Relaxed structures: P42/mnm IrO2(101) on R-3m MgB9N(10-11)

3 cells of IrO2(101) on 2 of MgB9N(10-11), with [10-1] along [1-210]; the film is strained by +2.0% and +0.0% in the plane and −0.8% along its normal. The learned potential PET-MAD placed the film on the substrate, for up to three pairs of terminations. DFT then relaxed up to 6 Å on each side of the interface, with the rest of the substrate held and the rest of the film rigid, and the same atoms of each slab alone.

The interface (144 B, 30 Ir, 16 Mg, 16 N and 60 O atoms), relaxed in r2SCAN+rVV10:
266
Lattice="5.4759 0 0 0 13.6793 0 0 0 43.2" pbc="T T F"
B 1.347 2.937 6.709
B 4.13 2.938 6.709
B 2.741 3.965 6.654
B 1.391 9.778 6.709
B 4.085 9.777 6.709
B 0.004 10.804 6.654
B 1.91 1.236 6.755
B 3.565 1.236 6.754
B 0.827 8.076 6.754
B 4.648 8.076 6.755
Mg 5.465 5.531 6.902
Mg 2.728 12.371 6.902
N 0.002 3.392 7.195
N 2.74 10.232 7.195
B 2.738 5.515 7.262
B 0 12.354 7.262
B 0.849 0.159 7.429
B 4.624 0.156 7.428
B 1.886 6.996 7.428
B 3.587 6.999 7.429
B 2.738 2.495 7.647
B 0 9.335 7.647
B 0.001 3.464 8.735
B 2.739 10.303 8.735
B 1.875 5.846 8.775
B 3.603 5.848 8.776
B 0.865 12.687 8.776
B 4.613 12.686 8.775
B 0 0.511 8.929
B 2.738 7.351 8.929
N 2.739 2.559 9.145
N 0.001 9.398 9.145
Mg 2.738 0.518 9.478
Mg 0 7.358 9.478
B 0.885 4.764 9.617
B 4.592 4.764 9.617
B 1.854 11.603 9.617
B 3.623 11.603 9.617
B 1.454 3.056 9.726
B 4.023 3.057 9.726
B 1.285 9.897 9.726
B 4.192 9.896 9.726
B 0.001 1.99 9.757
B 2.739 8.829 9.757
B 0 5.102 11.116
B 2.738 11.941 11.116
B 0.885 2.356 11.243
B 4.591 2.356 11.243
B 1.455 4.058 11.177
B 4.021 4.058 11.177
B 1.853 9.195 11.243
B 3.623 9.195 11.243
B 1.283 10.898 11.177
B 4.193 10.898 11.177
Mg 2.738 6.589 11.337
Mg 0 13.429 11.337
N 2.738 4.56 11.819
N 0 11.4 11.819
B 0 6.584 11.929
B 2.738 13.424 11.929
B 1.867 1.266 12.084
B 3.609 1.266 12.084
B 0 3.627 12.142
B 0.871 8.106 12.084
B 4.604 8.106 12.084
B 2.738 10.467 12.142
B 2.738 4.572 13.339
B 0 11.412 13.339
B 1.867 0.094 13.397
B 3.609 0.094 13.397
B 0.871 6.933 13.397
B 4.604 6.933 13.397
B 2.738 1.615 13.553
B 0 8.454 13.553
N 0 3.639 13.662
N 2.738 10.479 13.662
Mg 0 1.61 14.144
Mg 2.738 8.45 14.144
B 1.853 5.843 14.238
B 3.623 5.843 14.238
B 0.885 12.683 14.238
B 4.591 12.683 14.238
B 1.283 4.141 14.305
B 4.193 4.141 14.305
B 1.455 10.981 14.305
B 4.021 10.981 14.305
B 2.738 3.097 14.365
B 0 9.937 14.365
B 2.738 6.198 15.73
B 0 13.037 15.73
B 1.283 5.154 15.79
B 4.193 5.154 15.79
B 1.455 11.994 15.79
B 4.021 11.994 15.79
B 1.853 3.452 15.857
B 3.623 3.452 15.857
B 0.885 10.291 15.857
B 4.591 10.291 15.857
Mg 2.738 0.846 15.951
Mg 0 7.685 15.951
N 0 5.656 16.433
N 2.738 12.496 16.433
B 0 0.841 16.542
B 2.738 7.68 16.542
B 0.871 2.362 16.698
B 4.604 2.362 16.698
B 1.867 9.202 16.698
B 3.609 9.202 16.698
B 2.738 4.723 16.756
B 0 11.563 16.756
B 0.871 1.19 18.011
B 4.604 1.19 18.011
B 0 5.668 17.953
B 1.867 8.029 18.011
B 3.609 8.029 18.011
B 2.738 12.508 17.953
B 0 2.711 18.166
B 2.738 9.55 18.166
N 2.738 4.735 18.276
N 0 11.575 18.276
Mg 2.738 2.706 18.758
Mg 0 9.546 18.758
B 1.853 0.1 18.852
B 3.623 0.1 18.852
B 1.455 5.237 18.919
B 4.021 5.237 18.919
B 0.885 6.939 18.852
B 4.591 6.939 18.852
B 1.283 12.077 18.919
B 4.193 12.077 18.919
B 0 4.193 18.979
B 2.738 11.033 18.979
B 2.742 0.456 20.339
B 0.004 7.286 20.31
B 1.469 6.237 20.416
B 4.016 6.254 20.403
B 1.262 13.089 20.435
B 4.19 13.091 20.433
B 0.892 4.534 20.49
B 4.596 4.565 20.462
B 1.843 11.365 20.467
B 3.618 11.381 20.453
Mg 2.726 8.755 20.636
Mg 0.022 1.973 20.651
B 2.842 1.945 21.12
N 2.744 6.707 21.125
B 5.456 8.748 21.096
N 5.459 13.583 21.145
B 4.59 10.254 21.221
B 3.646 3.487 21.283
B 5.467 5.843 21.319
B 0.861 10.255 21.295
B 2.708 12.642 21.344
B 1.897 3.449 21.357
B 4.487 9.11 22.544
B 2.037 2.213 22.594
B 3.763 2.349 22.586
B 0.724 9.077 22.625
B 2.69 6.678 22.687
B 5.398 10.631 22.681
B 5.43 13.584 22.703
B 2.814 3.737 22.813
N 5.413 6.067 22.793
N 2.676 12.671 22.856
B 1.049 6.855 23.37
B 3.432 8.177 23.505
Mg 2.951 10.67 23.544
B 1.084 1.317 23.565
B 4.769 1.462 23.619
B 2.567 5.174 23.604
B 4.163 6.352 23.552
B 0.021 12.03 23.605
B 1.43 13.014 23.613
B 3.908 12.974 23.592
Mg 0.15 4.11 23.944
B 1.574 8.482 24.041
O 1.668 0.35 24.656
O 1.709 5.136 24.78
O 4.308 1.308 24.95
O 4.431 6.01 24.914
O 1.681 9.669 24.876
O 4.314 10.444 24.979
Ir 0.592 1.975 25.544
Ir 0.768 6.789 25.517
Ir 3.389 4.302 25.569
Ir 3.423 8.868 25.604
Ir 0.582 11.247 25.554
Ir 3.444 13.342 25.556
O 5.156 3.599 26.226
O 2.353 2.781 26.277
O 5.116 8.173 26.337
O 2.301 11.943 26.311
O 2.393 7.43 26.367
O 5.062 12.693 26.383
O 3.592 5.118 27.394
O 0.848 5.81 27.382
O 0.86 10.332 27.442
O 3.549 0.61 27.499
O 0.844 1.287 27.484
O 3.614 9.715 27.493
Ir 5.28 4.348 28.135
Ir 2.518 6.601 28.143
Ir 2.523 2.074 28.16
Ir 5.265 8.908 28.185
Ir 2.504 11.174 28.158
Ir 5.238 13.497 28.188
O 4.177 2.908 28.905
O 1.436 3.53 28.907
O 4.164 7.454 28.917
O 1.434 8.045 28.933
O 4.144 12.036 28.925
O 1.409 12.626 28.916
O 5.471 5.198 29.936
O 2.74 5.765 29.938
O 5.464 0.639 29.963
O 2.719 1.247 29.96
O 5.468 9.754 29.958
O 2.729 10.348 29.951
Ir 4.369 2.07 30.709
Ir 1.631 4.349 30.709
Ir 4.369 6.63 30.709
Ir 1.631 8.909 30.709
Ir 4.369 11.19 30.709
Ir 1.631 13.469 30.709
O 0.502 2.947 31.492
O 3.247 3.467 31.496
O 0.502 7.506 31.492
O 3.247 8.026 31.496
O 0.502 12.066 31.492
O 3.247 12.586 31.496
O 1.85 0.649 32.492
O 4.589 1.208 32.494
O 1.85 5.208 32.492
O 4.589 5.768 32.494
O 1.85 9.768 32.492
O 4.589 10.328 32.494
Ir 0.745 2.049 33.282
Ir 3.483 4.368 33.282
Ir 0.745 6.609 33.282
Ir 3.483 8.928 33.282
Ir 0.745 11.168 33.282
Ir 3.483 13.488 33.282
O 2.389 2.908 34.015
O 5.127 3.507 34.016
O 2.389 7.468 34.015
O 5.127 8.067 34.016
O 2.389 12.028 34.015
O 5.127 12.626 34.016
O 3.742 0.668 35.067
O 1.004 1.188 35.07
O 3.742 5.228 35.067
O 1.004 5.748 35.07
O 3.742 9.788 35.067
O 1.004 10.308 35.07
Ir 2.668 2.188 35.809
Ir 5.408 4.229 35.809
Ir 2.668 6.747 35.809
Ir 5.408 8.789 35.809
Ir 2.668 11.307 35.809
Ir 5.408 13.349 35.809
O 4.215 2.955 36.586
O 1.48 3.473 36.588
O 4.215 7.515 36.586
O 1.48 8.033 36.588
O 4.215 12.075 36.586
O 1.48 12.592 36.588

The strained slab of P42/mnm IrO2(101) alone (30 Ir and 60 O atoms), relaxed in r2SCAN+rVV10:
90
Lattice="5.4759 0 0 0 13.6793 0 0 0 25.6" pbc="T T F"
O 1.807 0.628 6.98
O 4.544 1.124 6.979
O 1.807 5.188 6.98
O 4.544 5.683 6.979
O 1.807 9.748 6.98
O 4.544 10.243 6.98
Ir 0.601 1.908 7.722
Ir 3.339 4.403 7.723
Ir 0.601 6.467 7.722
Ir 3.339 8.963 7.723
Ir 0.601 11.027 7.723
Ir 3.339 13.522 7.722
O 2.255 2.901 8.448
O 4.993 3.409 8.448
O 2.255 7.461 8.448
O 4.994 7.969 8.448
O 2.256 12.021 8.448
O 4.993 12.529 8.448
O 3.643 0.586 9.51
O 0.905 1.165 9.51
O 3.643 5.146 9.51
O 0.904 5.725 9.51
O 3.643 9.706 9.51
O 0.905 10.285 9.51
Ir 2.528 2.036 10.236
Ir 5.267 4.274 10.236
Ir 2.528 6.596 10.236
Ir 5.267 8.834 10.236
Ir 2.528 11.156 10.237
Ir 5.267 13.394 10.236
O 4.156 2.876 11.024
O 1.418 3.435 11.024
O 4.155 7.436 11.024
O 1.418 7.995 11.024
O 4.156 11.995 11.024
O 1.418 12.555 11.024
O 0.018 0.598 12.025
O 2.756 1.153 12.026
O 0.018 5.157 12.025
O 2.756 5.713 12.026
O 0.018 9.717 12.025
O 2.756 10.273 12.026
Ir 4.379 2.016 12.799
Ir 1.641 4.295 12.799
Ir 4.379 6.576 12.799
Ir 1.641 8.855 12.799
Ir 4.379 11.135 12.799
Ir 1.641 13.414 12.799
O 0.512 2.892 13.583
O 3.256 3.412 13.586
O 0.512 7.452 13.583
O 3.256 7.972 13.586
O 0.512 12.012 13.583
O 3.256 12.532 13.586
O 1.86 0.594 14.582
O 4.599 1.154 14.584
O 1.86 5.154 14.582
O 4.599 5.714 14.584
O 1.86 9.714 14.582
O 4.599 10.274 14.584
Ir 0.755 1.995 15.372
Ir 3.493 4.314 15.372
Ir 0.755 6.554 15.372
Ir 3.493 8.874 15.372
Ir 0.755 11.114 15.372
Ir 3.493 13.434 15.372
O 2.399 2.854 16.106
O 5.136 3.453 16.107
O 2.399 7.414 16.106
O 5.136 8.012 16.107
O 2.399 11.973 16.106
O 5.136 12.572 16.107
O 3.752 0.614 17.157
O 1.014 1.134 17.16
O 3.752 5.174 17.157
O 1.014 5.694 17.16
O 3.752 9.734 17.157
O 1.014 10.254 17.16
Ir 2.678 2.133 17.899
Ir 5.418 4.175 17.899
Ir 2.678 6.693 17.899
Ir 5.418 8.735 17.899
Ir 2.678 11.253 17.899
Ir 5.418 13.294 17.899
O 4.225 2.901 18.676
O 1.49 3.419 18.678
O 4.225 7.461 18.676
O 1.49 7.978 18.678
O 4.225 12.02 18.676
O 1.49 12.538 18.678

The interface (144 B, 30 Ir, 16 Mg, 16 N and 60 O atoms), relaxed in r2SCAN+rVV10:
266
Lattice="5.4759 0 0 0 13.6793 0 0 0 43.2" pbc="T T F"
B 0 3.509 6.617
B 2.738 10.348 6.617
B 1.938 5.949 6.72
B 3.539 5.95 6.72
B 0.801 12.79 6.72
B 4.676 12.789 6.72
B 5.473 0.468 6.765
B 2.735 7.307 6.765
N 2.739 2.497 6.865
N 0.001 9.336 6.865
Mg 2.743 0.503 7.086
Mg 0.005 7.343 7.086
B 1.503 3.036 7.35
B 0.905 4.779 7.29
B 4.576 4.781 7.286
B 4.241 9.876 7.35
B 1.838 11.621 7.286
B 3.643 11.619 7.29
B 0.001 2.02 7.398
B 3.973 3.034 7.353
B 2.739 8.86 7.398
B 1.235 9.874 7.353
B 0.001 5.128 8.813
B 2.739 11.968 8.813
B 0.882 2.346 8.94
B 4.595 2.346 8.941
B 1.454 4.06 8.874
B 4.024 4.062 8.874
B 1.857 9.186 8.941
B 3.62 9.186 8.94
B 1.286 10.902 8.874
B 4.191 10.9 8.874
Mg 2.738 6.588 9.116
Mg 0 13.428 9.116
N 2.739 4.525 9.513
N 0.001 11.364 9.513
B 0 6.608 9.606
B 2.738 13.448 9.606
B 1.866 1.265 9.774
B 3.609 1.268 9.776
B 0.001 3.638 9.811
B 0.871 8.107 9.776
B 4.604 8.105 9.774
B 2.739 10.478 9.811
B 2.738 4.572 11.014
B 0 11.412 11.014
B 1.867 0.094 11.072
B 3.609 0.094 11.072
B 0.871 6.933 11.072
B 4.604 6.933 11.072
B 2.738 1.615 11.228
B 0 8.454 11.228
N 0 3.639 11.337
N 2.738 10.479 11.337
Mg 0 1.61 11.819
Mg 2.738 8.45 11.819
B 1.853 5.843 11.913
B 3.623 5.843 11.913
B 0.885 12.683 11.913
B 4.591 12.683 11.913
B 2.738 3.097 12.04
B 1.283 4.141 11.979
B 4.193 4.141 11.979
B 0 9.937 12.04
B 1.455 10.981 11.979
B 4.021 10.981 11.979
B 2.738 6.198 13.405
B 0 13.037 13.405
B 1.853 3.452 13.532
B 3.623 3.452 13.532
B 1.283 5.154 13.465
B 4.193 5.154 13.465
B 0.885 10.291 13.532
B 4.591 10.291 13.532
B 1.455 11.994 13.465
B 4.021 11.994 13.465
Mg 2.738 0.846 13.626
Mg 0 7.685 13.626
N 0 5.656 14.107
N 2.738 12.496 14.107
B 0 0.841 14.217
B 2.738 7.68 14.217
B 0.871 2.362 14.373
B 4.604 2.362 14.373
B 2.738 4.723 14.431
B 1.867 9.202 14.373
B 3.609 9.202 14.373
B 0 11.563 14.431
B 0 5.668 15.628
B 2.738 12.508 15.628
B 0.871 1.19 15.686
B 4.604 1.19 15.686
B 1.867 8.029 15.686
B 3.609 8.029 15.686
B 0 2.711 15.841
B 2.738 9.55 15.841
N 2.738 4.735 15.951
N 0 11.575 15.951
Mg 2.738 2.706 16.433
Mg 0 9.546 16.433
B 1.853 0.1 16.527
B 3.623 0.1 16.527
B 0.885 6.939 16.527
B 4.591 6.939 16.527
B 1.455 5.237 16.593
B 4.021 5.237 16.593
B 1.283 12.077 16.593
B 4.193 12.077 16.593
B 0 4.193 16.654
B 2.738 11.033 16.654
B 2.738 0.454 18.019
B 0 7.294 18.019
B 0.885 4.548 18.146
B 4.591 4.548 18.146
B 1.455 6.25 18.079
B 4.021 6.25 18.079
B 1.853 11.387 18.146
B 3.623 11.387 18.146
B 1.283 13.09 18.079
B 4.193 13.09 18.079
Mg 0 1.942 18.239
Mg 2.738 8.781 18.239
N 2.738 6.752 18.721
N 0 13.592 18.721
B 2.738 1.937 18.831
B 0 8.776 18.831
B 1.867 3.458 18.987
B 3.609 3.458 18.987
B 0 5.819 19.045
B 0.871 10.298 18.987
B 4.604 10.298 18.987
B 2.738 12.659 19.045
B 2.71 6.778 20.228
B 1.857 2.302 20.273
B 3.6 2.276 20.294
B 0.858 9.13 20.323
B 4.596 9.125 20.319
B 0.022 13.61 20.26
B 2.725 3.808 20.412
N 5.442 5.827 20.545
B 0.015 10.654 20.474
N 2.787 12.689 20.581
B 0.902 1.222 21.117
Mg 5.297 3.819 21.128
Mg 2.832 10.654 21.102
B 4.601 1.212 21.169
B 2.698 5.288 21.171
B 1.242 6.319 21.173
B 4.156 6.323 21.176
B 1.813 8.024 21.177
B 3.592 8.017 21.171
B 1.508 13.204 21.204
B 0.061 12.128 21.343
B 4.057 13.188 21.28
B 1.552 0.585 22.649
B 0.037 1.635 22.627
B 1.824 5.566 22.643
B 3.57 5.585 22.645
Mg 2.472 3.022 22.693
B 4.154 7.247 22.743
B 2.671 8.272 22.692
B 4.047 0.595 22.784
B 1.209 7.25 22.77
B 1.004 12.532 22.804
Mg 0.191 9.71 22.922
B 4.684 12.513 22.918
N 2.751 1.159 23.352
N 5.407 7.668 23.423
B 5.398 3.128 23.48
B 3.716 11.158 23.454
B 0.171 0.208 23.642
B 4.232 4.372 23.551
B 0.876 4.569 23.59
B 2.671 6.728 23.643
B 3.27 9.527 23.621
B 2.2 11.665 23.634
O 3.65 4.376 24.838
O 0.768 9.707 24.783
O 0.861 4.958 24.916
O 3.601 8.979 24.882
O 0.576 0.405 24.993
O 3.378 13.246 25.128
Ir 5.306 8.153 25.521
Ir 2.446 10.494 25.499
Ir 2.449 1.117 25.553
Ir 5.213 3.379 25.643
Ir 2.546 5.95 25.57
Ir 5.048 12.579 25.764
O 4.085 1.967 26.313
O 1.409 2.644 26.325
O 4.196 6.671 26.325
O 1.415 7.309 26.317
O 4.04 11.131 26.448
O 1.29 11.81 26.4
O 5.386 8.887 27.417
O 2.616 9.5 27.426
O 2.558 0.457 27.486
O 5.42 4.322 27.51
O 2.712 4.905 27.46
O 5.348 13.421 27.495
Ir 4.268 1.214 28.176
Ir 1.6 3.505 28.172
Ir 4.335 5.775 28.167
Ir 1.561 8.066 28.164
Ir 4.268 10.293 28.193
Ir 1.548 12.61 28.2
O 0.463 2.054 28.929
O 3.209 2.65 28.942
O 0.471 6.63 28.941
O 3.2 7.211 28.926
O 0.447 11.162 28.948
O 3.183 11.75 28.95
O 4.505 0.37 29.966
O 1.776 4.338 29.962
O 4.503 4.934 29.964
O 1.776 8.899 29.956
O 4.522 9.461 29.969
O 1.773 13.455 29.98
Ir 0.672 1.21 30.728
Ir 3.41 3.489 30.728
Ir 0.672 5.77 30.728
Ir 3.41 8.049 30.728
Ir 0.672 10.329 30.728
Ir 3.41 12.608 30.728
O 2.281 2.086 31.512
O 5.026 2.606 31.515
O 2.281 6.646 31.512
O 5.026 7.166 31.515
O 2.281 11.206 31.512
O 5.026 11.726 31.515
O 0.892 0.348 32.513
O 3.629 4.348 32.511
O 0.892 4.908 32.513
O 3.629 8.908 32.511
O 0.892 9.468 32.513
O 3.629 13.468 32.511
Ir 2.524 1.189 33.301
Ir 5.262 3.508 33.301
Ir 2.524 5.748 33.301
Ir 5.262 8.068 33.301
Ir 2.524 10.308 33.301
Ir 5.262 12.628 33.301
O 4.168 2.048 34.035
O 1.43 2.647 34.035
O 4.168 6.608 34.035
O 1.43 7.206 34.035
O 4.168 11.168 34.035
O 1.43 11.766 34.035
O 2.783 0.328 35.089
O 0.046 4.368 35.087
O 2.783 4.888 35.089
O 0.046 8.928 35.087
O 2.783 9.448 35.089
O 0.046 13.488 35.087
Ir 4.448 1.327 35.828
Ir 1.712 3.369 35.828
Ir 4.448 5.887 35.828
Ir 1.712 7.929 35.828
Ir 4.448 10.447 35.828
Ir 1.712 12.488 35.828
O 0.519 2.095 36.605
O 3.259 2.613 36.607
O 0.519 6.655 36.605
O 3.259 7.172 36.607
O 0.519 11.215 36.605
O 3.259 11.732 36.607
